Relaxed structures from a DFT study of an O vacancy in a stack of monoclinic HfO2(001) between TaC(001) electrodes

They can include metastable forms and reference structures, such as a clean host or a free molecule. Learned potentials proposed many of the starting structures, and made any amorphous part.

A periodic cell (C65Hf60O119Ta65), relaxed in HSE06:
309
Lattice="11.465 0 0 0.1213 11.555 0 0.0955 0.932 28.1631" pbc="T T T"
Ta 11.37 0.486 0.047
C 10.892 2.725 0.042
C 3.842 3.562 0.017
C 8.323 4.509 0.012
C 1.221 5.373 0.017
C 10.089 7.157 0.014
Ta 5.176 8.592 0.049
Ta 9.77 9.395 0.028
C 9.16 0.066 0.079
Ta 4.241 1.337 0.09
Ta 8.794 2.347 0.105
Ta 1.596 3.166 0.098
Ta 6.096 3.942 0.098
Ta 3.387 5.727 0.057
Ta 7.95 6.657 0.072
Ta 0.867 7.589 0.087
C 4.863 10.712 0.091
Ta 7.119 11.228 0.101
Ta 10.513 4.988 0.22
Ta 5.62 6.252 2.147
C 11.355 0.492 2.238
Ta 2.081 0.933 2.234
C 4.301 1.368 2.228
Ta 6.543 1.833 2.203
C 1.664 3.148 2.245
Ta 3.882 3.592 2.249
C 3.465 5.814 2.221
C 7.87 6.718 2.218
C 0.847 7.601 2.237
Ta 3.045 8.033 2.231
C 5.268 8.494 2.212
Ta 7.508 8.922 2.177
C 9.689 9.387 2.224
Ta 0.411 9.857 2.239
C 2.638 10.264 2.21
C 7.067 11.152 2.245
C 8.727 2.274 2.262
Ta 10.912 2.653 2.265
C 6.077 4.041 2.255
Ta 8.245 4.526 2.283
C 10.508 4.946 2.257
Ta 1.317 5.371 2.272
Ta 10.103 7.227 2.264
Ta 4.841 10.704 2.269
Ta 9.298 11.564 2.265
C 2.095 0.932 4.447
Ta 4.322 1.365 4.426
C 6.507 1.821 4.446
C 3.878 3.594 4.445
Ta 6.097 4.051 4.445
C 8.3 4.494 4.449
Ta 3.487 5.837 4.43
C 5.671 6.264 4.428
Ta 7.859 6.711 4.435
C 3.052 8.035 4.423
Ta 5.264 8.482 4.444
C 0.434 9.827 4.441
C 4.843 10.704 4.45
Ta 7.058 11.154 4.448
Ta 11.365 0.489 4.46
Ta 8.707 2.279 4.466
C 10.934 2.714 4.494
Ta 1.641 3.152 4.455
Ta 10.503 4.952 4.466
C 1.251 5.375 4.468
C 10.094 7.161 4.474
Ta 0.851 7.601 4.473
C 7.478 8.931 4.45
Ta 9.693 9.366 4.468
Ta 2.625 10.243 4.468
C 9.27 11.609 4.461
Ta 3.801 3.611 6.63
C 6.079 4.032 6.639
Ta 8.352 4.49 6.609
Ta 3.074 7.99 6.612
Ta 0.382 9.832 6.641
Ta 4.902 10.688 6.624
C 7.067 11.15 6.641
C 11.363 0.491 6.692
Ta 2.124 0.99 6.662
C 4.299 1.368 6.652
Ta 6.489 1.759 6.681
C 8.725 2.27 6.663
C 1.662 3.152 6.692
C 10.515 4.943 6.686
Ta 1.243 5.331 6.673
C 3.46 5.812 6.673
Ta 5.699 6.297 6.716
C 7.881 6.713 6.652
Ta 10.036 7.155 6.718
C 0.828 7.595 6.675
C 5.269 8.497 6.653
Ta 7.488 8.972 6.74
C 9.681 9.388 6.669
C 2.638 10.255 6.658
Ta 9.251 11.598 6.658
Ta 10.964 2.722 6.762
Ta 6.051 3.998 8.675
Ta 2.628 10.182 8.703
Ta 11.408 0.486 8.845
Ta 4.273 1.32 8.831
Ta 8.685 2.294 8.791
C 3.868 3.586 8.845
C 8.275 4.478 8.81
Ta 7.843 6.538 8.817
Ta 0.881 7.604 8.817
C 3.039 8.007 8.837
Ta 5.215 8.496 8.802
Ta 9.762 9.493 8.822
Ta 7.064 11.281 8.807
C 2.159 0.927 8.919
C 6.475 1.873 8.945
Ta 1.714 3.188 8.896
Ta 10.508 4.931 8.858
Ta 3.438 5.837 8.86
C 0.459 9.829 8.867
C 4.835 10.68 8.876
C 9.297 11.636 8.901
C 1.252 5.376 8.957
C 5.659 6.227 8.963
C 10.002 7.148 8.992
C 7.5 8.993 8.968
C 10.889 2.71 9.138
O 4.406 1.414 10.918
O 7.798 6.428 10.916
O 0.266 7.723 10.884
O 8.363 2.507 10.975
O 3.754 5.63 11.042
O 5.682 8.322 10.956
O 9.649 9.711 11.018
O 7.065 11.368 11.028
O 0.838 11.777 10.978
O 1.702 2.975 11.089
O 10.316 5.037 11.196
Hf 5.767 6.118 11.172
Hf 7.549 9.441 11.156
Hf 6.408 1.823 11.253
Hf 9.793 6.98 11.33
O 2.969 8.684 11.286
Hf 10.182 3.002 11.379
Hf 2.523 1.077 11.617
Hf 10.91 10.909 12.034
O 5.863 3.73 12.15
Hf 2.635 4.405 12.229
Hf 1.524 7.961 12.318
Hf 4.494 9.112 12.428
O 10.188 1.247 12.464
O 8.419 8.199 12.53
O 3.574 10.915 12.578
O 1.592 6.028 12.711
O 3.255 2.517 13.111
O 5.425 7.197 13.209
O 0.771 9.682 13.161
O 6.404 9.766 13.301
O 1.511 0.687 13.488
O 6.091 1.366 13.472
O 11.01 7.342 13.479
O 3.98 4.917 13.743
O 1.115 3.912 13.803
O 8.147 6.06 13.921
O 3.212 8.505 13.898
O 10.124 10.781 13.932
Hf 5.115 3.195 13.952
Hf 7.314 7.856 14.192
Hf 9.549 1.244 14.428
Hf 2.463 10.587 14.357
Hf 0.4 5.732 14.457
Hf 6.281 11.302 14.744
Hf 1.783 2.279 14.765
Hf 4.114 6.663 14.85
Hf 10.834 9.044 14.821
Hf 8.474 4.428 14.868
O 4.307 11.066 15.137
O 11.209 1.853 15.207
O 6.514 4.022 15.185
O 8.884 8.634 15.232
O 2.046 6.414 15.278
O 8.184 11.73 15.561
O 3.643 2.519 15.726
O 10.448 4.78 15.69
O 5.993 7.049 15.788
O 1.283 9.444 15.752
O 6.618 9.588 16.036
O 2.092 11.902 16.036
O 8.906 2.569 16.055
O 11.257 7.234 16.119
O 4.319 5.146 16.326
O 5.833 0.949 16.479
O 1.327 3.329 16.574
O 3.661 7.912 16.552
O 10.492 10.14 16.601
O 8.217 5.427 16.708
Hf 3.853 0.622 16.969
Hf 10.792 2.924 16.997
Hf 1.684 7.542 17.037
Hf 8.49 9.792 16.966
Hf 6.191 5.211 17.096
Hf 7.549 1.59 17.35
Hf 3.076 3.943 17.423
Hf 9.936 6.239 17.44
Hf 5.38 8.539 17.399
Hf 0.794 10.84 17.403
O 11.215 1.088 17.764
O 6.662 3.378 17.849
O 8.96 7.998 17.816
O 4.455 10.358 17.796
O 2.14 5.77 17.889
O 8.576 11.478 18.277
O 3.907 2.22 18.358
O 10.838 4.554 18.369
O 6.263 6.845 18.44
O 1.707 9.166 18.397
O 9.294 2.491 18.644
O 2.482 11.716 18.605
O 0.155 7.111 18.746
O 7.062 9.406 18.66
O 4.785 4.75 18.848
O 6.514 1.255 19.191
O 1.981 3.622 19.234
O 4.304 8.21 19.225
O 8.913 5.93 19.329
O 11.252 10.543 19.25
Hf 10.137 0.764 19.575
Hf 3.374 10.025 19.599
Hf 5.651 3.054 19.689
Hf 1.092 5.429 19.663
Hf 7.944 7.723 19.669
Hf 2.397 1.779 19.972
Hf 9.371 4.097 20.026
Hf 7.112 11.026 20.026
Hf 4.822 6.456 20.117
Hf 0.191 8.74 20.104
O 0.389 1.49 20.384
O 9.652 8.527 20.398
O 5.112 10.713 20.433
O 7.387 3.684 20.549
O 2.833 6.06 20.537
O 4.271 2.084 20.937
O 8.977 11.301 20.91
O 11.242 4.382 20.983
O 6.704 6.678 21.085
O 2.093 9.024 21.055
O 9.602 2.206 21.247
O 2.808 11.483 21.19
O 7.364 9.18 21.289
O 0.583 6.825 21.384
O 5.184 4.474 21.559
O 2.02 2.802 21.826
O 4.42 7.594 21.841
O 6.737 12.181 21.879
O 9.046 4.957 21.966
O 11.266 9.741 21.975
Hf 11.481 2.478 22.248
Hf 4.724 11.802 22.187
Hf 2.472 7.18 22.311
Hf 9.218 9.497 22.271
Hf 7.096 4.753 22.374
Hf 8.318 1.433 22.623
Hf 3.678 3.477 22.615
Hf 10.807 5.719 22.709
Hf 1.56 10.535 22.669
O 9.671 7.482 22.817
Hf 6.156 8.154 22.772
O 0.618 12.293 23.112
O 3.132 5.419 23.153
O 5.303 10.085 23.192
O 4.541 1.863 23.516
O 7.266 3.042 23.491
O 9.165 11.296 23.478
O 0.218 4.038 23.571
O 6.95 6.351 23.717
O 2.429 8.841 23.727
O 3.25 11.41 23.697
O 9.951 2.143 23.863
O 7.858 9 23.897
O 1.055 6.662 24.061
O 4.975 7.922 24.432
O 2.785 3.323 24.526
O 9.824 5.393 24.612
Hf 8.809 7.129 24.646
O 0.577 10.326 24.586
Hf 4.067 9.769 24.804
Hf 10.705 11.81 24.82
Hf 2.271 5.232 25.035
Hf 3.277 1.458 25.163
Hf 0.694 8.432 25.16
O 10.319 8.143 25.322
Hf 10.624 3.55 25.412
Hf 6.779 2.729 25.937
Hf 5.68 6.695 25.904
Hf 7.616 10.156 25.896
O 11.355 1.658 26.016
O 6.198 4.771 26.018
O 3.603 6.344 26.012
O 7.238 12.163 25.963
O 4.768 2.158 26.14
O 8.764 3.171 26.141
O 0.927 4.347 26.138
O 7.571 7.74 26.123
O 5.582 9.788 26.096
O 9.62 10.643 26.076
O 3.121 11.193 26.089
C 2.203 1.876 28.047
C 6.641 2.738 28.144
C 5.728 7.141 28.084
C 3.166 8.976 28.09
C 7.589 9.911 28.097
C 0.542 10.766 28.107
Ta 2.714 11.192 28.16

A periodic cell (C65Hf60O119Ta65, net moment 1 μB), relaxed in HSE06:
309
Lattice="11.465 0 0 0.1213 11.555 0 0.0955 0.932 28.1631" pbc="T T T"
Ta 11.386 0.477 0.038
C 10.908 2.715 0.029
C 3.857 3.561 0.006
C 1.241 5.37 0.009
Ta 5.181 8.579 0.045
Ta 9.791 9.383 0.032
Ta 2.63 10.275 0.009
C 9.178 0.064 0.067
Ta 4.267 1.338 0.083
Ta 8.806 2.343 0.096
Ta 1.627 3.15 0.093
Ta 6.11 3.949 0.094
Ta 3.396 5.721 0.057
Ta 7.975 6.656 0.066
Ta 0.883 7.585 0.07
C 4.88 10.707 0.093
Ta 7.136 11.219 0.096
Ta 10.533 4.99 0.203
Ta 5.638 6.244 2.145
C 11.375 0.492 2.221
Ta 2.105 0.923 2.201
C 4.321 1.364 2.228
Ta 6.558 1.828 2.187
C 8.745 2.273 2.245
C 1.683 3.146 2.232
Ta 3.913 3.589 2.243
C 6.098 4.038 2.244
C 10.528 4.947 2.239
C 3.483 5.814 2.215
C 7.891 6.72 2.208
Ta 10.133 7.217 2.239
C 0.866 7.601 2.232
Ta 3.055 8.042 2.225
C 5.286 8.492 2.207
Ta 7.53 8.931 2.175
C 9.709 9.386 2.224
Ta 0.43 9.844 2.229
C 2.659 10.261 2.218
C 7.085 11.152 2.239
Ta 10.923 2.663 2.253
Ta 8.259 4.518 2.269
Ta 1.336 5.376 2.263
Ta 4.865 10.704 2.268
Ta 9.317 11.568 2.256
C 2.121 0.929 4.446
Ta 4.338 1.362 4.433
C 6.531 1.822 4.436
Ta 8.73 2.282 4.439
Ta 1.671 3.136 4.44
C 3.898 3.593 4.434
Ta 6.119 4.048 4.427
C 8.325 4.497 4.428
Ta 10.537 4.956 4.44
Ta 3.498 5.83 4.425
C 5.691 6.27 4.423
Ta 7.887 6.717 4.432
C 3.073 8.034 4.419
C 7.501 8.933 4.442
C 0.457 9.829 4.44
C 4.864 10.708 4.444
Ta 7.078 11.154 4.445
C 9.293 11.608 4.441
Ta 11.397 0.491 4.455
C 10.959 2.711 4.463
C 1.275 5.374 4.452
C 10.116 7.164 4.467
Ta 0.872 7.607 4.471
Ta 5.284 8.484 4.453
Ta 9.72 9.364 4.457
Ta 2.646 10.26 4.458
C 4.329 1.377 6.644
C 8.746 2.277 6.628
Ta 3.86 3.611 6.624
C 6.106 4.046 6.623
Ta 8.348 4.504 6.589
C 7.908 6.71 6.631
Ta 3.103 7.996 6.608
Ta 0.409 9.844 6.649
Ta 4.925 10.702 6.619
C 7.091 11.166 6.631
Ta 9.269 11.594 6.629
C 11.389 0.488 6.656
Ta 2.16 0.981 6.694
Ta 6.502 1.831 6.691
Ta 10.985 2.708 6.711
C 1.702 3.157 6.663
C 10.536 4.94 6.652
Ta 1.275 5.332 6.651
C 3.487 5.817 6.662
Ta 5.727 6.269 6.701
Ta 10.061 7.164 6.725
C 0.854 7.595 6.672
C 5.296 8.49 6.658
Ta 7.521 8.945 6.727
C 9.706 9.389 6.664
C 2.664 10.263 6.664
Ta 2.646 10.196 8.722
Ta 11.413 0.473 8.796
Ta 4.329 1.318 8.818
Ta 8.708 2.314 8.774
Ta 1.765 3.189 8.846
C 3.886 3.595 8.829
Ta 6.076 3.989 8.774
C 8.311 4.481 8.781
Ta 10.543 4.934 8.808
Ta 3.461 5.846 8.844
Ta 7.871 6.548 8.79
Ta 0.904 7.602 8.805
C 3.07 8.02 8.83
Ta 5.231 8.562 8.795
Ta 9.801 9.49 8.82
Ta 7.11 11.26 8.779
C 9.334 11.64 8.842
C 6.521 1.843 8.903
C 1.278 5.375 8.918
C 5.681 6.239 8.943
C 0.49 9.842 8.932
C 4.865 10.686 8.89
C 2.184 0.923 9.002
C 10.941 2.717 8.971
C 10.033 7.132 9
C 7.541 9.017 8.965
O 4.434 1.493 10.946
O 8.584 2.427 10.917
O 7.833 6.403 10.902
O 0.279 7.605 10.906
O 5.725 8.391 10.947
O 0.352 0.716 10.967
O 3.727 5.629 11.026
O 7.097 11.381 11.011
Hf 6.536 1.9 11.061
Hf 10.564 2.758 11.119
O 1.66 3.031 11.1
O 6.1 3.992 11.074
O 10.412 4.84 11.148
Hf 5.8 6.012 11.091
Hf 7.607 9.461 11.137
O 9.683 9.889 11.065
Hf 9.816 6.79 11.257
O 2.968 8.645 11.297
Hf 2.546 1.099 11.504
Hf 10.921 11.004 12.113
Hf 2.695 4.397 12.229
Hf 1.52 7.928 12.321
Hf 4.508 9.107 12.389
O 8.482 8.176 12.51
O 3.53 10.914 12.545
O 10.03 1.295 12.629
O 1.743 6.027 12.842
O 3.226 2.489 13.148
O 0.749 9.661 13.139
O 5.425 7.213 13.204
O 6.413 9.786 13.321
O 1.416 0.645 13.417
O 11.065 7.281 13.538
O 6.016 1.512 13.593
O 4.193 4.81 13.656
O 1.05 3.874 13.78
O 8.128 5.982 13.886
O 3.223 8.505 13.91
O 10.121 10.758 14.008
Hf 7.336 7.811 14.1
Hf 2.432 10.556 14.316
Hf 4.899 3.039 14.388
Hf 9.474 1.15 14.523
Hf 0.436 5.699 14.509
Hf 1.656 2.221 14.725
Hf 6.225 11.304 14.726
Hf 4.13 6.643 14.815
Hf 10.808 8.984 14.828
Hf 8.427 4.433 14.973
O 4.261 11.075 15.132
O 11.147 1.836 15.23
O 6.495 3.974 15.242
O 8.845 8.586 15.244
O 2.086 6.33 15.345
O 8.105 11.684 15.609
O 10.415 4.74 15.68
O 1.255 9.401 15.743
O 3.532 2.457 15.755
O 5.968 6.998 15.786
O 2.038 11.866 16.015
O 8.863 2.539 16.099
O 6.556 9.608 16.07
O 11.265 7.187 16.152
O 4.295 5.006 16.259
O 5.748 1.025 16.451
O 3.664 7.861 16.542
O 1.279 3.314 16.563
O 10.454 10.095 16.614
O 8.179 5.424 16.737
Hf 10.753 2.901 17.035
Hf 8.438 9.766 16.974
Hf 3.909 12.115 16.997
Hf 6.133 5.202 17.125
Hf 1.69 7.524 17.05
Hf 7.48 1.573 17.384
Hf 5.362 8.517 17.404
Hf 0.749 10.8 17.403
Hf 2.994 3.938 17.47
Hf 9.923 6.238 17.482
O 11.174 1.056 17.762
O 8.928 7.977 17.831
O 4.418 10.33 17.798
O 6.636 3.379 17.88
O 2.131 5.765 17.935
O 8.525 11.46 18.288
O 3.841 2.203 18.351
O 10.806 4.537 18.378
O 1.681 9.142 18.396
O 6.23 6.826 18.451
O 2.441 11.685 18.605
O 9.263 2.468 18.663
O 7.029 9.381 18.671
O 4.734 4.742 18.839
O 11.584 7.087 18.768
O 6.452 1.238 19.195
O 4.266 8.188 19.225
O 1.926 3.607 19.253
O 8.888 5.916 19.347
O 11.224 10.52 19.255
Hf 10.103 0.739 19.59
Hf 3.341 9.999 19.621
Hf 5.612 3.052 19.712
Hf 1.056 5.424 19.706
Hf 7.913 7.71 19.693
Hf 2.36 1.754 19.988
Hf 9.335 4.077 20.047
Hf 7.079 11.007 20.046
Hf 4.787 6.446 20.14
Hf 0.158 8.725 20.127
O 0.353 1.477 20.38
O 9.623 8.513 20.403
O 5.078 10.695 20.436
O 7.353 3.668 20.556
O 2.805 6.033 20.562
O 4.235 2.07 20.935
O 8.951 11.278 20.912
O 11.207 4.369 20.993
O 6.674 6.663 21.09
O 2.068 9.01 21.059
O 2.778 11.471 21.192
O 9.567 2.186 21.254
O 7.336 9.169 21.29
O 0.56 6.812 21.398
O 5.153 4.457 21.548
O 1.988 2.784 21.83
O 4.393 7.588 21.845
O 6.711 12.166 21.88
O 9.014 4.929 21.979
O 11.243 9.716 21.985
Hf 4.693 11.791 22.203
Hf 11.445 2.462 22.259
Hf 2.448 7.168 22.338
Hf 9.193 9.48 22.286
Hf 7.066 4.741 22.39
Hf 8.292 1.418 22.643
Hf 3.643 3.464 22.627
Hf 10.779 5.702 22.729
Hf 1.539 10.523 22.685
O 9.634 7.456 22.805
Hf 6.13 8.149 22.789
O 0.583 12.273 23.094
O 3.128 5.414 23.164
O 5.274 10.077 23.192
O 4.508 1.852 23.514
O 7.238 3.029 23.489
O 9.147 11.277 23.479
O 0.195 4.019 23.57
O 6.93 6.34 23.717
O 2.412 8.828 23.733
O 3.22 11.403 23.706
O 9.926 2.128 23.862
O 7.834 8.985 23.887
O 1.047 6.648 24.066
O 4.962 7.918 24.438
O 2.771 3.322 24.534
O 9.817 5.39 24.614
O 0.578 10.329 24.594
Hf 8.792 7.119 24.652
Hf 4.05 9.764 24.826
Hf 10.692 11.802 24.827
Hf 2.277 5.235 25.056
Hf 3.254 1.453 25.198
Hf 0.679 8.429 25.162
O 10.297 8.159 25.281
Hf 10.628 3.541 25.43
Hf 6.781 2.724 25.948
Hf 5.68 6.691 25.914
Hf 7.62 10.149 25.909
O 11.379 1.655 25.99
O 6.209 4.772 26.015
O 3.611 6.348 26.014
O 7.248 12.161 25.959
O 4.772 2.149 26.125
O 8.768 3.164 26.13
O 0.919 4.36 26.136
O 7.565 7.75 26.119
O 5.586 9.792 26.089
O 9.624 10.635 26.072
O 3.127 11.179 26.094
C 2.221 1.872 28.016
C 6.653 2.736 28.139
C 5.743 7.144 28.085
C 10.202 8.09 28.148
C 3.185 8.967 28.084
C 7.602 9.908 28.099
C 0.559 10.766 28.104
C 8.438 5.441 28.156

A periodic cell (C65Hf60O119Ta65), relaxed in HSE06:
309
Lattice="11.465 0 0 0.1213 11.555 0 0.0955 0.932 28.1631" pbc="T T T"
Ta 11.367 0.486 0.045
C 10.895 2.724 0.034
C 3.845 3.563 0.01
C 8.327 4.514 0.004
C 1.226 5.375 0.014
C 10.093 7.163 0
Ta 5.167 8.588 0.045
Ta 9.78 9.389 0.029
Ta 2.618 10.277 0.005
C 9.164 0.07 0.074
Ta 4.246 1.35 0.087
Ta 8.796 2.346 0.103
Ta 1.605 3.158 0.099
Ta 6.104 3.95 0.098
Ta 3.385 5.724 0.059
Ta 7.958 6.66 0.069
Ta 0.872 7.59 0.077
C 4.866 10.712 0.095
Ta 7.122 11.227 0.099
Ta 10.518 4.992 0.214
Ta 5.625 6.25 2.149
C 11.359 0.498 2.232
Ta 2.086 0.935 2.226
C 4.306 1.371 2.228
Ta 6.548 1.833 2.197
C 1.667 3.153 2.241
Ta 3.894 3.6 2.246
C 6.083 4.043 2.249
C 3.467 5.819 2.22
C 7.876 6.724 2.213
C 0.851 7.605 2.232
Ta 3.045 8.04 2.222
C 5.271 8.498 2.208
Ta 7.511 8.934 2.179
C 9.693 9.39 2.22
Ta 0.418 9.855 2.234
C 2.643 10.267 2.212
C 7.07 11.157 2.244
C 8.731 2.278 2.259
Ta 10.908 2.666 2.258
Ta 8.247 4.525 2.279
C 10.512 4.95 2.252
Ta 1.319 5.376 2.27
Ta 10.113 7.221 2.253
Ta 4.847 10.71 2.269
Ta 9.3 11.571 2.26
C 2.102 0.938 4.443
Ta 4.327 1.369 4.436
C 6.515 1.827 4.444
Ta 1.647 3.158 4.448
C 3.88 3.599 4.444
Ta 6.104 4.051 4.435
C 8.307 4.5 4.444
Ta 3.484 5.838 4.428
C 5.673 6.271 4.427
Ta 7.867 6.721 4.44
C 3.055 8.04 4.418
C 7.484 8.938 4.441
C 0.439 9.834 4.435
C 4.848 10.713 4.441
Ta 7.062 11.16 4.45
Ta 11.372 0.509 4.457
Ta 8.717 2.286 4.46
C 10.939 2.718 4.489
Ta 10.515 4.948 4.455
C 1.257 5.378 4.462
C 10.098 7.167 4.468
Ta 0.857 7.599 4.467
Ta 5.265 8.493 4.455
Ta 9.7 9.375 4.46
Ta 2.63 10.252 4.458
C 9.276 11.616 4.453
C 4.308 1.379 6.647
Ta 3.844 3.616 6.638
C 6.085 4.05 6.637
Ta 8.32 4.512 6.611
C 7.886 6.715 6.638
Ta 3.079 7.999 6.61
Ta 0.386 9.837 6.631
C 2.645 10.262 6.65
Ta 4.906 10.707 6.615
C 7.073 11.172 6.637
Ta 9.262 11.595 6.648
C 11.369 0.498 6.684
Ta 2.128 0.994 6.659
Ta 6.492 1.84 6.694
C 8.728 2.281 6.655
C 1.677 3.162 6.687
C 10.514 4.95 6.679
Ta 1.263 5.34 6.664
C 3.468 5.82 6.669
Ta 5.696 6.268 6.705
Ta 10.047 7.177 6.708
C 0.834 7.598 6.665
C 5.278 8.493 6.656
Ta 7.508 8.949 6.719
C 9.687 9.395 6.654
Ta 10.954 2.723 6.763
Ta 2.626 10.181 8.697
Ta 11.422 0.496 8.831
Ta 4.267 1.291 8.816
Ta 8.711 2.306 8.789
C 3.861 3.597 8.836
Ta 6.051 3.983 8.791
C 8.289 4.492 8.808
Ta 10.521 4.934 8.845
Ta 7.859 6.564 8.798
Ta 0.882 7.604 8.805
C 3.046 8.023 8.834
Ta 5.216 8.567 8.789
Ta 9.772 9.505 8.809
Ta 7.091 11.27 8.785
C 2.158 0.937 8.914
C 6.487 1.843 8.913
Ta 1.714 3.201 8.883
C 1.256 5.382 8.945
Ta 3.439 5.858 8.859
C 5.665 6.242 8.95
C 0.466 9.836 8.861
C 4.838 10.693 8.885
C 9.308 11.639 8.887
C 10.018 7.155 8.98
C 7.511 9.019 8.951
C 10.911 2.717 9.128
O 4.408 1.458 10.925
O 7.814 6.499 10.89
O 0.294 7.684 10.883
O 5.696 8.402 10.935
O 8.429 2.465 10.963
O 3.719 5.668 11.029
O 9.677 9.7 11.007
O 7.086 11.376 11.026
O 0.865 11.77 10.983
Hf 6.43 1.879 11.106
O 1.73 2.977 11.111
O 6.05 4.001 11.083
Hf 5.788 6.022 11.11
Hf 7.555 9.447 11.14
O 10.324 5.032 11.18
Hf 10.244 2.988 11.339
Hf 9.8 6.979 11.288
O 2.957 8.737 11.286
Hf 2.544 1.07 11.617
Hf 10.925 10.906 12.025
Hf 2.697 4.388 12.23
Hf 1.544 7.949 12.313
Hf 4.511 9.11 12.408
O 10.222 1.248 12.474
O 8.445 8.218 12.541
O 3.6 10.926 12.609
O 1.71 6.03 12.788
O 3.262 2.502 13.173
O 5.429 7.218 13.198
O 0.775 9.666 13.161
O 6.404 9.797 13.307
O 1.496 0.662 13.494
O 5.994 1.532 13.536
O 11.051 7.32 13.492
O 4.205 4.828 13.641
O 1.119 3.9 13.794
O 8.124 6.028 13.895
O 3.221 8.483 13.899
O 10.114 10.765 13.922
Hf 7.324 7.837 14.15
Hf 9.527 1.235 14.412
Hf 4.927 3.076 14.402
Hf 2.464 10.563 14.355
Hf 0.427 5.724 14.472
Hf 6.255 11.334 14.704
Hf 1.697 2.248 14.759
Hf 4.137 6.642 14.814
Hf 10.825 9.032 14.807
Hf 8.495 4.412 14.862
O 11.182 1.838 15.215
O 6.553 3.984 15.204
O 8.874 8.608 15.238
O 4.297 11.064 15.164
O 2.089 6.342 15.316
O 8.14 11.745 15.528
O 10.453 4.767 15.688
O 3.569 2.474 15.776
O 5.982 7.019 15.78
O 1.279 9.416 15.752
O 6.594 9.619 16.048
O 8.903 2.558 16.064
O 11.279 7.209 16.123
O 2.08 11.874 16.05
O 4.34 4.999 16.235
O 5.781 1.047 16.42
O 3.68 7.867 16.536
O 1.308 3.313 16.587
O 10.479 10.134 16.585
O 8.219 5.42 16.71
Hf 3.828 0.565 17.007
Hf 10.769 2.913 17.017
Hf 1.696 7.532 17.035
Hf 8.474 9.776 16.959
Hf 6.2 5.203 17.093
Hf 7.527 1.588 17.336
Hf 9.936 6.234 17.445
Hf 5.385 8.523 17.394
Hf 0.774 10.817 17.404
Hf 3.034 3.949 17.474
O 11.207 1.074 17.766
O 8.956 7.992 17.817
O 4.456 10.337 17.808
O 6.662 3.38 17.859
O 2.157 5.771 17.92
O 8.553 11.475 18.253
O 3.875 2.209 18.361
O 10.829 4.545 18.374
O 6.257 6.831 18.432
O 1.704 9.151 18.393
O 9.282 2.48 18.646
O 2.474 11.689 18.619
O 7.054 9.391 18.66
O 4.763 4.745 18.827
O 0.149 7.098 18.75
O 6.476 1.239 19.165
O 4.294 8.192 19.216
O 11.235 10.525 19.244
O 1.96 3.618 19.259
O 8.906 5.922 19.328
Hf 10.125 0.752 19.576
Hf 3.363 10.001 19.62
Hf 5.636 3.048 19.69
Hf 1.074 5.432 19.69
Hf 7.936 7.715 19.675
Hf 2.383 1.761 19.988
Hf 9.357 4.09 20.032
Hf 7.096 11.018 20.024
Hf 4.809 6.446 20.123
Hf 0.178 8.73 20.112
O 0.375 1.476 20.386
O 9.643 8.513 20.4
O 5.099 10.698 20.438
O 7.373 3.672 20.545
O 2.823 6.047 20.551
O 4.259 2.076 20.936
O 8.965 11.286 20.892
O 11.228 4.376 20.988
O 6.693 6.669 21.078
O 2.083 9.014 21.056
O 9.588 2.196 21.245
O 2.799 11.474 21.196
O 7.354 9.174 21.285
O 0.575 6.818 21.389
O 5.169 4.468 21.543
O 2.008 2.787 21.834
O 4.411 7.592 21.837
O 6.728 12.178 21.866
O 9.032 4.948 21.964
O 11.257 9.733 21.971
Hf 4.714 11.796 22.196
Hf 11.465 2.47 22.256
Hf 2.466 7.173 22.325
Hf 9.206 9.49 22.274
Hf 7.083 4.751 22.374
Hf 8.305 1.433 22.628
Hf 3.666 3.47 22.62
Hf 10.794 5.711 22.721
Hf 1.549 10.53 22.679
O 9.659 7.474 22.814
Hf 6.146 8.154 22.778
O 0.605 12.285 23.108
O 3.135 5.416 23.158
O 5.294 10.083 23.195
O 4.53 1.858 23.516
O 7.253 3.04 23.48
O 9.159 11.291 23.466
O 0.208 4.029 23.571
O 6.942 6.347 23.709
O 2.42 8.836 23.728
O 3.239 11.407 23.702
O 9.938 2.138 23.86
O 7.849 8.994 23.889
O 1.053 6.654 24.061
O 4.968 7.921 24.431
O 2.78 3.322 24.527
O 9.817 5.391 24.608
Hf 8.799 7.127 24.649
O 0.571 10.325 24.586
Hf 4.056 9.767 24.816
Hf 10.696 11.807 24.822
Hf 2.274 5.231 25.045
Hf 3.266 1.455 25.178
Hf 0.686 8.429 25.16
O 10.308 8.144 25.311
Hf 10.624 3.547 25.424
Hf 6.777 2.729 25.948
Hf 5.675 6.697 25.91
Hf 7.614 10.155 25.907
O 11.362 1.657 26.003
O 6.2 4.776 26.017
O 3.603 6.348 26.012
O 7.238 12.165 25.962
O 4.766 2.156 26.135
O 8.763 3.171 26.135
O 0.922 4.354 26.136
O 7.563 7.748 26.119
O 5.58 9.789 26.094
O 9.617 10.641 26.07
O 3.12 11.189 26.09
C 2.208 1.878 28.035
C 6.642 2.742 28.143
C 5.73 7.144 28.086
C 3.171 8.975 28.083
C 7.592 9.913 28.099
C 0.545 10.77 28.103
